Relaxed point defects in Sn3GeO8 (Immm)

Each is one defect in a periodic cell, named by the atoms that it adds and removes. Nearby atoms may have rearranged, and its site needn't be the most stable one. Unless it was free, the lattice is the bulk crystal's, which may come from another functional.

S in place of one Sn atom (Ge8O64SSn23, charge +1, atomic moments summing to 0.9 μB), loosely relaxed in r2SCAN:
96
Lattice="6.2385 6.609 -6.627 6.2385 6.609 6.627 6.2385 -6.609 -6.627" pbc="T T T"
O 12.499 1.369 -9.987
Sn 10.916 0.008 -9.947
Ge 12.374 3.303 -9.874
O 13.919 3.324 -8.816
O 10.969 3.292 -8.671
O 7.903 0.014 -7.888
O 10.837 0.018 -7.888
O 12.522 2.013 -6.698
Sn 14.041 3.354 -6.66
O 12.449 4.626 -6.682
O 15.619 4.682 -6.677
O 9.361 -1.88 -6.572
Sn 6.262 -0.054 -6.638
Ge 9.361 -0.018 -6.632
O 9.367 1.928 -6.627
Sn 7.772 3.207 -6.618
Sn 10.94 3.241 -6.591
O 9.351 4.543 -6.616
O 6.253 4.569 -6.62
Ge 9.343 6.373 -6.632
Sn 6.277 6.564 -6.633
O 6.553 -4.493 -6.532
O 6.298 -2.056 -6.524
S 7.776 -3.488 -6.351
O 7.899 0.036 -5.375
O 10.844 0.047 -5.388
O 7.924 6.557 -5.387
O 10.754 6.639 -5.413
O 14.143 6.639 -5.409
O 17.103 6.677 -5.406
O 7.761 -3.321 -4.789
O 4.784 -3.341 -4.563
O 13.931 3.32 -4.615
O 4.767 3.291 -4.544
O 7.686 3.271 -4.55
O 11.032 3.284 -4.54
O 12.461 5.279 -3.362
O 15.608 5.316 -3.371
O 6.227 -1.375 -3.337
O 9.36 -1.308 -3.321
Sn 4.662 -0.003 -3.335
Sn 7.795 0.002 -3.325
Sn 10.932 0.003 -3.333
O 6.22 1.326 -3.284
O 9.364 1.292 -3.294
O 12.49 1.33 -3.322
Ge 6.219 3.292 -3.312
Sn 9.359 3.29 -3.296
Ge 12.509 3.305 -3.308
Sn 15.548 3.308 -3.289
O 6.234 5.267 -3.326
O 9.364 5.291 -3.332
Sn 7.806 6.589 -3.305
Sn 10.906 6.612 -3.322
Sn 14.039 6.598 -3.325
O 9.342 7.922 -3.337
O 15.594 7.91 -3.335
O 12.467 7.951 -3.343
Ge 12.479 9.902 -3.318
Sn 15.56 9.9 -3.322
O 4.751 3.304 -2.06
O 7.679 3.3 -2.068
O 13.9 3.307 -2.102
O 11.037 9.908 -2.071
O 13.921 9.891 -2.064
O 11.043 3.282 -2.047
O 7.903 0.023 -1.257
O 7.915 6.602 -1.26
O 10.821 6.568 -1.255
O 1.688 -0.038 -1.239
O 4.51 0.024 -1.239
O 10.871 0.073 -1.245
O 9.345 8.587 -0.06
Sn 6.221 0.033 -0.015
Ge 9.371 0.036 -0.015
O 6.158 2.034 -0.013
O 9.395 1.984 -0.008
Sn 7.775 3.296 -0.007
Sn 4.63 3.418 -0.015
Sn 10.947 3.358 -0.01
O 6.249 4.628 -0.003
O 9.35 4.646 0
Sn 6.257 6.621 -0.009
Ge 9.364 6.604 -0.013
O 12.442 8.563 -0.005
Sn 10.917 9.897 0.015
O 2.792 2.201 0.081
O 7.919 6.617 1.228
O 10.813 6.596 1.227
O 4.778 3.297 2.047
O 7.68 3.293 2.056
Sn 3.168 3.307 3.308
O 6.244 5.249 3.311
O 9.354 5.289 3.31
Sn 7.8 6.605 3.289
O 9.352 7.904 3.298

S in place of one Sn atom (Ge8O64SSn23, charge +2), loosely relaxed in HSE06:
96
Lattice="6.2385 6.609 -6.627 6.2385 6.609 6.627 6.2385 -6.609 -6.627" pbc="T T T"
O 12.487 1.35 -9.98
Sn 10.915 -0.003 -9.948
O 9.368 1.306 -9.948
O 13.923 3.303 -8.825
O 11.015 3.302 -8.71
O 7.918 0.047 -7.876
O 10.77 -0.038 -7.856
O 6.558 -4.456 -6.63
S 7.825 -3.309 -6.629
O 6.558 -2.16 -6.63
O 9.033 -2.166 -6.634
Sn 6.283 -0.021 -6.631
Ge 9.334 0.151 -6.63
O 9.365 2.01 -6.629
O 12.501 1.994 -6.63
Sn 7.758 3.302 -6.63
Sn 10.953 3.302 -6.628
Sn 14.051 3.302 -6.629
O 9.365 4.594 -6.63
O 12.501 4.61 -6.63
O 15.593 4.648 -6.63
Ge 9.333 6.454 -6.63
O 7.917 0.046 -5.385
O 10.77 -0.038 -5.405
O 7.916 6.556 -5.385
O 10.77 6.641 -5.404
O 14.149 6.627 -5.393
O 17.097 6.679 -5.4
O 7.766 -3.308 -4.88
O 4.808 -3.307 -4.592
O 7.687 3.302 -4.558
O 4.771 3.301 -4.531
O 11.018 3.302 -4.547
O 13.924 3.302 -4.436
O 6.249 -1.355 -3.353
Ge 6.197 -3.307 -3.328
O 3.129 -1.311 -3.322
O 9.352 -1.306 -3.315
Sn 4.675 -0.002 -3.321
Sn 7.807 0.004 -3.303
Sn 10.913 -0.004 -3.312
O 6.233 1.328 -3.296
O 9.368 1.306 -3.312
O 12.486 1.348 -3.28
Ge 6.232 3.302 -3.318
Sn 9.342 3.302 -3.306
Ge 12.44 3.301 -3.299
O 6.232 5.275 -3.296
O 9.368 5.299 -3.312
O 12.487 5.255 -3.281
O 15.591 5.304 -3.318
Sn 7.805 6.599 -3.303
Sn 10.915 6.608 -3.312
Sn 14.044 6.614 -3.33
O 9.352 7.909 -3.315
O 12.471 7.938 -3.337
Sn 3.119 3.302 -3.232
O 7.683 3.302 -2.068
O 11.009 9.91 -2.103
O 13.924 9.911 -2.074
O 4.767 3.301 -2.033
O 11.046 3.301 -2.039
O 14.001 3.3 -1.76
O 1.678 -0.054 -1.249
O 4.532 0.033 -1.229
O 7.91 0.018 -1.241
O 10.858 0.069 -1.233
O 10.858 6.535 -1.233
O 7.911 6.585 -1.241
Sn 0.043 0.014 -0.003
Sn 6.237 0.024 -0.003
Ge 9.372 0.037 -0.003
O 6.189 2.012 -0.003
O 9.399 1.987 -0.003
O 2.796 2.156 -0.006
Sn 4.6 3.301 -0.004
Sn 7.781 3.302 -0.003
Sn 11.006 3.301 -0.003
O 6.189 4.591 -0.004
O 9.4 4.616 -0.002
Sn 6.236 6.58 -0.003
Ge 9.372 6.567 -0.003
O 9.355 8.565 -0.003
O 12.462 8.598 -0.003
Sn 10.916 9.91 -0.003
O 12.462 11.223 -0.003
O 10.859 6.533 1.227
O 7.91 6.585 1.234
O 4.766 3.302 2.026
O 7.683 3.303 2.062
Sn 3.119 3.302 3.225
Ge 6.231 3.302 3.312
Sn 9.34 3.302 3.3
O 6.232 5.275 3.29
Sn 7.806 6.599 3.297
O 9.353 7.909 3.308

S in place of one Sn atom (Ge8O64SSn23, charge +1, atomic moments summing to 0.9 μB), loosely relaxed in HSE06:
96
Lattice="6.2385 6.609 -6.627 6.2385 6.609 6.627 6.2385 -6.609 -6.627" pbc="T T T"
O 12.494 1.364 -9.983
Sn 10.914 0.006 -9.945
Ge 12.373 3.303 -9.873
O 13.921 3.324 -8.82
O 10.972 3.29 -8.675
O 7.9 0.022 -7.882
O 10.84 0.019 -7.888
O 12.523 2.018 -6.699
Sn 14.046 3.354 -6.654
O 12.456 4.626 -6.683
O 15.622 4.676 -6.68
O 9.36 -1.888 -6.581
Sn 6.262 -0.056 -6.634
Ge 9.364 -0.026 -6.63
O 9.371 1.93 -6.625
Sn 7.772 3.197 -6.62
Sn 10.944 3.244 -6.591
O 9.35 4.536 -6.618
O 6.253 4.562 -6.621
Ge 9.342 6.366 -6.632
Sn 6.274 6.55 -6.631
O 6.555 -4.491 -6.533
O 6.298 -2.061 -6.53
S 7.767 -3.496 -6.347
O 7.898 0.037 -5.374
O 10.848 0.047 -5.388
O 7.919 6.553 -5.391
O 10.752 6.63 -5.415
O 14.141 6.639 -5.408
O 17.102 6.672 -5.407
O 7.76 -3.326 -4.799
O 4.785 -3.34 -4.561
O 7.686 3.272 -4.55
O 13.938 3.32 -4.615
O 4.764 3.292 -4.541
O 11.036 3.287 -4.538
O 12.462 5.287 -3.357
O 15.606 5.318 -3.362
O 6.226 -1.37 -3.337
O 9.359 -1.31 -3.324
Sn 4.659 -0.001 -3.334
Sn 7.799 0.001 -3.325
Sn 10.927 0.003 -3.334
O 6.22 1.319 -3.286
O 9.364 1.293 -3.299
O 12.49 1.321 -3.324
Ge 6.219 3.292 -3.314
Sn 9.359 3.29 -3.299
Ge 12.514 3.305 -3.305
Sn 15.546 3.309 -3.281
O 6.235 5.274 -3.326
O 9.363 5.294 -3.328
Sn 7.805 6.592 -3.305
Sn 10.908 6.612 -3.321
Sn 14.038 6.597 -3.319
O 9.344 7.922 -3.344
O 12.467 7.947 -3.345
O 15.593 7.909 -3.335
Ge 12.48 9.903 -3.32
Sn 15.56 9.898 -3.323
O 4.751 3.303 -2.057
O 7.68 3.3 -2.072
O 13.898 3.31 -2.108
O 11.037 9.907 -2.072
O 13.922 9.888 -2.067
O 11.038 3.28 -2.047
O 7.901 0.027 -1.254
O 7.916 6.609 -1.259
O 10.823 6.567 -1.252
O 1.683 -0.043 -1.235
O 4.508 0.021 -1.235
O 10.872 0.071 -1.242
O 9.349 8.594 -0.061
Sn 6.22 0.034 -0.013
Ge 9.37 0.036 -0.014
O 6.158 2.038 -0.011
O 9.396 1.992 -0.005
Sn 7.778 3.294 -0.01
Sn 4.638 3.437 -0.015
Sn 10.942 3.369 -0.011
O 6.259 4.634 -0.005
O 9.347 4.644 -0.002
Sn 6.256 6.626 -0.01
Ge 9.365 6.607 -0.013
O 12.443 8.562 -0.001
Sn 10.92 9.895 0.017
O 2.774 2.216 0.072
O 7.918 6.621 1.226
O 10.811 6.593 1.227
O 4.778 3.298 2.045
O 7.681 3.296 2.055
Sn 3.174 3.307 3.31
O 6.243 5.256 3.311
O 9.354 5.288 3.309
Sn 7.803 6.607 3.29
O 9.351 7.903 3.302

S in place of one Sn atom (Ge8O64SSn23), loosely relaxed in HSE06:
96
Lattice="6.2385 6.609 -6.627 6.2385 6.609 6.627 6.2385 -6.609 -6.627" pbc="T T T"
O 12.479 1.361 -9.97
Sn 9.305 -3.312 -9.882
Sn 10.912 0.004 -9.935
Ge 12.387 3.297 -9.89
O 13.938 3.298 -8.808
O 10.98 3.297 -8.685
O 7.898 -0.007 -7.864
O 10.846 0.054 -7.887
O 12.497 2.006 -6.687
Sn 14.051 3.297 -6.659
O 12.497 4.588 -6.687
O 15.621 4.646 -6.68
O 9.426 -1.866 -6.552
Ge 9.4 -0.053 -6.618
Sn 6.285 0.013 -6.621
O 6.246 2.003 -6.613
O 9.364 1.958 -6.616
Sn 7.815 3.297 -6.608
Sn 10.925 3.298 -6.595
O 6.246 4.592 -6.614
O 9.364 4.637 -6.615
Sn 6.285 6.582 -6.621
Sn 12.486 6.602 -6.627
O 6.352 -4.457 -6.492
O 6.352 -2.166 -6.492
S 7.453 -3.312 -6.301
O 7.894 0.008 -5.366
O 10.858 0.09 -5.367
O 10.858 6.506 -5.367
O 7.893 6.586 -5.366
O 14.159 6.593 -5.392
O 17.089 6.661 -5.4
O 7.59 -3.313 -4.738
O 4.742 -3.312 -4.563
O 13.958 3.297 -4.626
O 4.759 3.297 -4.543
O 7.687 3.297 -4.538
O 11.033 3.297 -4.525
O 6.241 -1.376 -3.344
O 9.357 -1.317 -3.329
Sn 4.674 -0.019 -3.307
Sn 7.799 -0.001 -3.31
Sn 10.925 0.001 -3.325
O 6.231 1.318 -3.314
O 9.359 1.294 -3.29
O 12.479 1.323 -3.328
Ge 6.212 3.297 -3.307
Sn 9.352 3.297 -3.293
Ge 12.515 3.297 -3.326
O 6.231 5.277 -3.314
O 9.359 5.301 -3.29
O 12.478 5.272 -3.328
O 15.608 5.311 -3.336
Sn 7.799 6.596 -3.311
Sn 10.925 6.594 -3.325
Sn 14.041 6.589 -3.309
O 9.357 7.912 -3.329
O 12.48 7.941 -3.299
O 15.586 7.908 -3.324
Sn 9.418 9.907 -3.311
Ge 12.477 9.906 -3.303
Sn 15.555 9.906 -3.303
O 4.766 3.297 -2.076
O 7.674 3.297 -2.065
O 13.868 3.297 -2.129
O 13.921 9.906 -2.055
O 11.016 3.297 -2.027
O 11.035 9.906 -2.046
O 4.607 -0.069 -1.259
O 1.66 -0.007 -1.237
O 7.918 -0.012 -1.249
O 10.862 0.073 -1.231
O 10.862 6.521 -1.23
O 7.918 6.606 -1.249
O 9.382 8.557 -0.052
Ge 3.161 0.038 0.01
Ge 9.368 -0.004 -0.003
O 6.191 1.992 0.004
O 9.315 1.959 0.005
Sn 4.561 3.297 -0.007
Sn 7.712 3.297 0.002
Sn 10.823 3.297 -0.003
O 6.191 4.602 0.004
O 9.315 4.635 0.005
Sn 6.247 6.601 -0.001
Ge 9.368 6.598 -0.003
Sn 10.932 9.906 0.031
O 3.187 1.851 0.075
O 10.851 6.542 1.227
O 7.92 6.61 1.235
O 4.794 3.297 2.087
O 7.676 3.297 2.073
O 6.241 5.262 3.328
O 9.348 5.295 3.304
Sn 7.802 6.615 3.319
O 9.37 7.892 3.291

W in place of one Ge atom (Ge7O64Sn24W, charge +2), loosely relaxed in r2SCAN:
96
Lattice="6.2385 6.609 -6.627 6.2385 6.609 6.627 6.2385 -6.609 -6.627" pbc="T T T"
Sn 10.892 -0.055 -9.941
O 9.385 1.323 -9.94
O 12.476 1.338 -9.939
O 11.031 3.307 -8.686
O 13.92 3.308 -8.685
O 7.906 0.003 -7.871
O 10.814 0.007 -7.881
Sn 7.8 -3.303 -6.696
O 12.475 2.011 -6.66
O 12.475 4.601 -6.656
O 6.237 -4.599 -6.6
O 6.237 -2.008 -6.595
O 9.354 -1.963 -6.621
Ge 9.356 0.001 -6.627
Sn 12.476 0 -6.624
O 6.237 2 -6.619
O 9.359 1.966 -6.633
Sn 7.787 3.306 -6.615
Sn 10.912 3.306 -6.557
Sn 14.04 3.306 -6.558
O 6.237 4.611 -6.616
O 9.359 4.646 -6.631
O 15.592 4.646 -6.631
O 7.898 -0.005 -5.374
O 10.807 0 -5.384
O 7.898 6.62 -5.374
O 10.807 6.615 -5.384
O 14.145 6.614 -5.384
O 17.053 6.62 -5.374
O 4.794 -3.306 -4.57
O 7.682 -3.305 -4.569
O 4.783 3.304 -4.552
O 7.691 3.304 -4.552
O 11.026 3.304 -4.539
O 13.925 3.305 -4.539
W 6.237 -3.303 -3.312
O 3.147 -1.321 -3.316
O 6.237 -1.336 -3.315
O 9.328 -1.321 -3.315
Sn 10.919 -0.01 -3.314
Sn 4.652 0.059 -3.314
Sn 7.822 0.059 -3.314
O 6.237 1.346 -3.313
O 9.384 1.31 -3.312
O 12.476 1.34 -3.312
Sn 3.122 3.306 -3.314
Ge 6.237 3.306 -3.314
Sn 9.352 3.306 -3.313
Ge 12.476 3.306 -3.313
O 6.238 5.264 -3.315
O 9.383 5.301 -3.316
O 12.475 5.272 -3.315
O 15.568 5.302 -3.316
Sn 7.822 6.554 -3.314
Sn 10.917 6.622 -3.314
Sn 14.033 6.622 -3.314
O 9.328 7.933 -3.312
O 12.475 7.963 -3.313
O 4.783 3.307 -2.077
O 7.691 3.307 -2.076
O 11.026 3.308 -2.088
O 13.926 3.308 -2.088
O 11.043 9.916 -2.058
O 13.909 9.917 -2.057
O 4.576 -0.008 -1.254
O 7.898 -0.008 -1.254
O 7.898 6.617 -1.253
O 1.668 -0.004 -1.244
O 10.806 -0.003 -1.244
O 10.806 6.612 -1.244
Sn 10.912 3.306 -0.07
Ge 3.118 0.002 0
Sn 6.237 0.003 0.003
Ge 9.357 0.001 0
O 3.115 1.966 0.002
O 6.237 2 -0.012
O 9.358 1.966 0.003
Sn 4.687 3.306 -0.014
Sn 7.786 3.306 -0.014
O 6.237 4.612 -0.009
O 9.358 4.646 0.006
Ge 9.356 6.61 -0.001
Sn 12.475 6.612 -0.004
O 9.354 8.575 -0.006
Sn 10.925 9.915 0.012
O 7.906 6.609 1.243
O 10.814 6.604 1.253
O 4.804 3.304 2.056
O 7.67 3.305 2.056
Sn 3.204 3.306 3.312
Ge 6.237 3.305 3.313
Sn 9.269 3.305 3.313
O 6.237 5.257 3.312
Sn 7.794 6.599 3.313
O 9.329 7.919 3.315
Sn 6.237 6.609 6.623

W in place of one Ge atom (Ge7O64Sn24W, atomic moments summing to 1.9 μB), loosely relaxed in r2SCAN:
96
Lattice="6.2385 6.609 -6.627 6.2385 6.609 6.627 6.2385 -6.609 -6.627" pbc="T T T"
Sn 10.89 -0.041 -9.941
O 9.359 1.303 -9.939
O 12.477 1.341 -9.94
O 10.945 3.307 -8.677
O 14.006 3.307 -8.678
O 7.899 -0.004 -7.871
O 10.816 0.01 -7.883
Sn 7.805 -3.303 -6.662
O 12.476 2.011 -6.667
O 12.475 4.6 -6.663
O 6.237 -4.598 -6.591
O 6.237 -2.009 -6.588
O 9.362 -1.954 -6.635
Ge 9.357 0.001 -6.628
Sn 12.475 0.004 -6.627
O 6.237 1.997 -6.616
O 9.35 1.956 -6.62
Sn 7.788 3.306 -6.616
Sn 10.906 3.305 -6.593
Sn 14.045 3.306 -6.593
O 6.237 4.614 -6.613
O 9.35 4.655 -6.618
O 15.601 4.655 -6.617
Sn 12.476 6.608 -6.627
O 7.897 -0.008 -5.372
O 10.813 0.006 -5.384
O 7.897 6.622 -5.372
O 10.813 6.609 -5.384
O 14.138 6.608 -5.384
O 17.055 6.623 -5.371
O 4.706 -3.305 -4.578
O 7.767 -3.305 -4.577
O 4.782 3.304 -4.554
O 7.692 3.304 -4.554
O 11.024 3.304 -4.554
O 13.926 3.305 -4.553
W 6.235 -3.303 -3.314
O 3.122 -1.3 -3.316
O 6.237 -1.339 -3.315
O 9.353 -1.3 -3.315
Sn 4.652 0.045 -3.314
Sn 7.823 0.044 -3.314
Sn 10.922 -0.003 -3.314
O 6.237 1.347 -3.313
O 9.379 1.315 -3.312
O 12.475 1.35 -3.313
Ge 6.238 3.306 -3.314
Sn 9.358 3.305 -3.314
Ge 12.476 3.306 -3.314
Sn 15.593 3.306 -3.314
O 6.238 5.265 -3.315
O 9.38 5.295 -3.316
O 12.476 5.261 -3.315
O 15.572 5.296 -3.316
Sn 7.823 6.567 -3.314
Sn 10.922 6.614 -3.314
Sn 14.028 6.614 -3.314
O 9.353 7.912 -3.312
O 12.475 7.963 -3.313
O 4.783 3.307 -2.074
O 7.692 3.307 -2.074
O 11.025 3.307 -2.074
O 13.927 3.308 -2.074
O 11.044 9.916 -2.055
O 13.909 9.917 -2.056
O 4.577 -0.01 -1.257
O 7.897 -0.011 -1.256
O 7.897 6.619 -1.256
O 1.661 0.003 -1.244
O 10.813 0.003 -1.244
O 10.813 6.606 -1.244
Ge 3.118 0.001 0
Ge 9.357 0.001 0
Sn 12.475 0.004 -0.001
O 3.124 1.957 -0.011
O 6.237 1.997 -0.015
O 9.349 1.956 -0.011
Sn 4.686 3.306 -0.012
Sn 7.788 3.306 -0.012
Sn 10.906 3.306 -0.035
O 6.237 4.614 -0.012
O 9.349 4.655 -0.008
Ge 9.356 6.61 0
Sn 12.476 6.607 -0.001
O 9.363 8.565 0.008
Sn 10.924 9.915 0.011
O 7.9 6.615 1.243
O 10.816 6.602 1.256
O 4.805 3.304 2.054
O 7.669 3.305 2.055
Sn 3.194 3.306 3.314
Ge 6.237 3.306 3.313
Sn 9.282 3.306 3.313
O 6.237 5.258 3.312
Sn 7.79 6.607 3.313
O 9.333 7.925 3.314

W in place of one Ge atom (Ge7O64Sn24W, charge +1, atomic moments summing to 1 μB), loosely relaxed in r2SCAN:
96
Lattice="6.2385 6.609 -6.627 6.2385 6.609 6.627 6.2385 -6.609 -6.627" pbc="T T T"
Sn 10.891 -0.038 -9.939
O 9.36 1.303 -9.938
O 12.477 1.337 -9.937
O 10.946 3.308 -8.679
O 14.01 3.309 -8.672
O 7.903 -0.004 -7.866
O 10.814 0.012 -7.879
Sn 7.806 -3.302 -6.663
O 12.478 2.012 -6.665
O 12.478 4.602 -6.661
Sn 6.238 -6.603 -6.626
O 6.238 -4.596 -6.591
O 6.238 -2.008 -6.586
O 9.366 -1.956 -6.634
Sn 6.238 -0.001 -6.626
Ge 9.358 0.003 -6.625
Sn 12.477 0.007 -6.626
O 6.238 2 -6.615
O 9.35 1.962 -6.617
Sn 7.788 3.307 -6.615
Sn 10.911 3.307 -6.592
Sn 14.045 3.307 -6.589
O 6.238 4.614 -6.61
O 9.351 4.652 -6.614
O 15.604 4.653 -6.613
Sn 12.477 6.608 -6.626
O 7.901 -0.006 -5.372
O 10.812 0.009 -5.384
O 7.901 6.624 -5.372
O 10.812 6.609 -5.384
O 14.142 6.609 -5.384
O 17.053 6.625 -5.372
O 4.708 -3.304 -4.573
O 7.77 -3.304 -4.578
O 4.786 3.305 -4.549
O 7.69 3.306 -4.55
O 11.027 3.305 -4.549
O 13.925 3.306 -4.548
W 6.244 -3.302 -3.311
O 3.123 -1.298 -3.315
O 6.238 -1.333 -3.313
O 9.354 -1.298 -3.315
Sn 4.652 0.045 -3.312
Sn 7.825 0.043 -3.312
Sn 10.92 -0.001 -3.311
O 6.239 1.343 -3.31
O 9.379 1.317 -3.31
O 12.476 1.345 -3.31
Ge 6.238 3.308 -3.312
Sn 9.359 3.307 -3.312
Ge 12.477 3.306 -3.313
Sn 15.594 3.307 -3.313
O 6.239 5.271 -3.313
O 9.379 5.297 -3.314
O 12.476 5.268 -3.313
O 15.575 5.298 -3.314
Sn 7.825 6.572 -3.312
Sn 10.92 6.615 -3.312
Sn 14.033 6.614 -3.312
O 9.355 7.912 -3.311
O 12.477 7.957 -3.31
O 4.786 3.309 -2.075
O 7.69 3.309 -2.075
O 11.028 3.309 -2.076
O 13.926 3.309 -2.076
O 11.047 9.918 -2.057
O 13.905 9.918 -2.057
O 4.576 -0.01 -1.252
O 7.901 -0.011 -1.252
O 7.901 6.621 -1.252
O 1.665 0.004 -1.239
O 10.811 0.005 -1.239
O 10.811 6.606 -1.239
Ge 3.119 0.002 0.002
Ge 9.358 0.003 0.002
O 3.128 1.961 -0.01
O 6.238 1.999 -0.013
O 9.349 1.962 -0.01
Sn 4.689 3.307 -0.01
Sn 7.788 3.307 -0.01
Sn 10.909 3.307 -0.034
O 6.238 4.615 -0.01
O 9.35 4.652 -0.007
Ge 9.357 6.611 0.002
O 9.366 8.57 0.012
Sn 10.925 9.916 0.013
O 7.904 6.616 1.243
O 10.814 6.602 1.255
O 4.808 3.305 2.06
O 7.666 3.306 2.06
Sn 3.191 3.307 3.316
Ge 6.238 3.307 3.315
Sn 9.282 3.307 3.315
O 6.238 5.265 3.314
Sn 7.794 6.609 3.315
O 9.336 7.925 3.317

W in place of one Ge atom (Ge7O64Sn24W, charge +2), loosely relaxed in HSE06:
96
Lattice="6.2385 6.609 -6.627 6.2385 6.609 6.627 6.2385 -6.609 -6.627" pbc="T T T"
Sn 10.89 -0.051 -9.941
O 9.383 1.325 -9.94
O 12.476 1.347 -9.94
O 11.042 3.306 -8.691
O 13.908 3.307 -8.691
O 7.905 0.004 -7.869
O 10.817 0.009 -7.88
Sn 7.798 -3.303 -6.7
O 12.475 2.012 -6.653
O 12.476 4.6 -6.651
O 6.237 -4.598 -6.604
O 6.237 -2.009 -6.602
O 9.353 -1.97 -6.623
Ge 9.356 0.001 -6.627
O 6.237 2.003 -6.619
O 9.36 1.972 -6.632
Sn 7.787 3.306 -6.615
Sn 10.914 3.306 -6.554
Sn 14.037 3.306 -6.554
O 6.237 4.609 -6.618
O 9.36 4.639 -6.63
O 15.591 4.639 -6.63
O 7.896 -0.006 -5.375
O 10.808 -0.001 -5.386
O 7.896 6.619 -5.375
O 10.808 6.615 -5.386
O 14.144 6.614 -5.386
O 17.055 6.62 -5.375
O 4.804 -3.305 -4.564
O 7.671 -3.304 -4.564
O 4.782 3.305 -4.55
O 7.692 3.305 -4.55
O 11.024 3.305 -4.537
O 13.927 3.305 -4.537
W 6.237 -3.303 -3.313
O 3.145 -1.323 -3.314
O 6.237 -1.345 -3.314
O 9.33 -1.323 -3.315
Sn 10.917 -0.008 -3.314
Sn 4.651 0.054 -3.314
Sn 7.823 0.054 -3.314
O 6.237 1.336 -3.313
O 9.381 1.308 -3.313
O 12.476 1.334 -3.313
Sn 3.124 3.306 -3.314
Ge 6.237 3.306 -3.314
Sn 9.351 3.306 -3.314
Ge 12.476 3.306 -3.313
O 6.237 5.275 -3.315
O 9.38 5.304 -3.315
O 12.475 5.278 -3.314
O 15.571 5.304 -3.315
Sn 7.823 6.558 -3.314
Sn 10.916 6.62 -3.314
Sn 14.034 6.62 -3.314
O 9.329 7.935 -3.313
O 12.475 7.957 -3.313
O 4.782 3.306 -2.078
O 7.692 3.307 -2.078
O 11.024 3.307 -2.091
O 13.927 3.307 -2.091
O 11.038 9.915 -2.061
O 13.912 9.916 -2.061
O 4.578 -0.007 -1.253
O 7.896 -0.008 -1.253
O 7.896 6.618 -1.253
O 1.667 -0.003 -1.242
O 10.808 -0.003 -1.242
O 10.808 6.613 -1.242
Sn 10.914 3.306 -0.073
Ge 3.118 0.001 0
Sn 6.237 0.005 0.004
Ge 9.357 0.001 0
O 3.114 1.972 0.002
O 6.237 2.003 -0.01
O 9.36 1.972 0.003
Sn 4.688 3.306 -0.013
Sn 7.787 3.306 -0.013
O 6.237 4.609 -0.009
O 9.36 4.639 0.004
Sn 6.237 6.607 0.004
Ge 9.356 6.61 -0.001
Sn 12.476 6.614 -0.005
O 9.352 8.581 -0.005
Sn 10.925 9.915 0.012
O 7.905 6.607 1.241
O 10.816 6.602 1.252
O 4.8 3.305 2.059
O 7.674 3.306 2.059
Sn 3.203 3.306 3.312
Ge 6.237 3.306 3.313
Sn 9.271 3.306 3.313
O 6.237 5.264 3.312
Sn 7.795 6.6 3.313
O 9.332 7.917 3.314
Sn 6.237 6.607 6.622

W in place of one Ge atom (Ge7O64Sn24W, charge +1, atomic moments summing to 1 μB), loosely relaxed in HSE06:
96
Lattice="6.2385 6.609 -6.627 6.2385 6.609 6.627 6.2385 -6.609 -6.627" pbc="T T T"
Sn 9.356 -3.302 -9.939
Sn 10.889 -0.038 -9.939
O 9.361 1.301 -9.938
O 12.477 1.348 -9.938
O 10.956 3.308 -8.687
O 13.999 3.308 -8.684
O 7.902 -0.002 -7.864
O 10.817 0.013 -7.878
Sn 7.803 -3.302 -6.658
O 12.477 2.012 -6.663
O 12.477 4.602 -6.661
Sn 6.238 -6.605 -6.627
O 6.238 -4.596 -6.59
O 6.238 -2.007 -6.588
O 9.364 -1.963 -6.635
Sn 6.238 0.001 -6.627
Ge 9.358 0.002 -6.625
Sn 12.477 0.005 -6.624
O 6.238 2.002 -6.615
O 9.351 1.968 -6.617
Sn 7.788 3.307 -6.615
Sn 10.913 3.307 -6.594
Sn 14.042 3.307 -6.594
O 6.238 4.613 -6.613
O 9.352 4.646 -6.615
O 15.602 4.647 -6.614
Sn 12.477 6.61 -6.625
O 7.898 -0.007 -5.373
O 10.813 0.007 -5.387
O 7.898 6.623 -5.373
O 10.813 6.609 -5.387
O 14.141 6.609 -5.387
O 17.055 6.625 -5.372
O 4.718 -3.303 -4.564
O 7.76 -3.302 -4.567
O 4.785 3.306 -4.548
O 7.692 3.306 -4.548
O 11.027 3.306 -4.549
O 13.927 3.307 -4.549
W 6.243 -3.302 -3.311
O 3.123 -1.296 -3.313
O 6.238 -1.343 -3.313
O 9.355 -1.296 -3.314
Sn 4.65 0.044 -3.312
Sn 7.827 0.043 -3.312
Sn 10.919 0.001 -3.312
O 6.239 1.333 -3.312
O 9.378 1.316 -3.311
O 12.477 1.34 -3.311
Ge 6.238 3.307 -3.312
Sn 9.359 3.307 -3.312
Ge 12.477 3.307 -3.312
O 6.239 5.281 -3.313
O 9.377 5.299 -3.313
O 12.476 5.274 -3.313
O 15.576 5.299 -3.313
Sn 7.827 6.572 -3.312
Sn 10.919 6.614 -3.312
Sn 14.034 6.613 -3.312
O 9.355 7.911 -3.312
O 12.477 7.951 -3.311
O 4.785 3.308 -2.076
O 7.692 3.308 -2.076
O 11.027 3.308 -2.075
O 13.927 3.309 -2.075
O 11.044 9.917 -2.06
O 13.908 9.918 -2.06
O 4.579 -0.009 -1.251
O 7.898 -0.01 -1.252
O 7.898 6.622 -1.251
O 1.664 0.005 -1.237
O 10.813 0.006 -1.237
O 10.813 6.608 -1.237
Ge 3.119 0.002 0.002
Ge 9.357 0.003 0.001
O 3.126 1.968 -0.009
O 6.238 2.001 -0.011
O 9.351 1.968 -0.009
Sn 4.689 3.307 -0.009
Sn 7.787 3.307 -0.009
Sn 10.912 3.307 -0.031
O 6.238 4.613 -0.009
O 9.351 4.646 -0.007
Ge 9.357 6.611 0.001
O 9.364 8.576 0.012
Sn 10.926 9.916 0.012
O 7.902 6.615 1.241
O 10.817 6.601 1.254
O 4.805 3.306 2.063
O 7.67 3.307 2.062
Sn 3.19 3.307 3.316
Ge 6.238 3.307 3.315
Sn 9.284 3.307 3.315
O 6.238 5.272 3.314
Sn 7.795 6.609 3.315
O 9.337 7.924 3.316
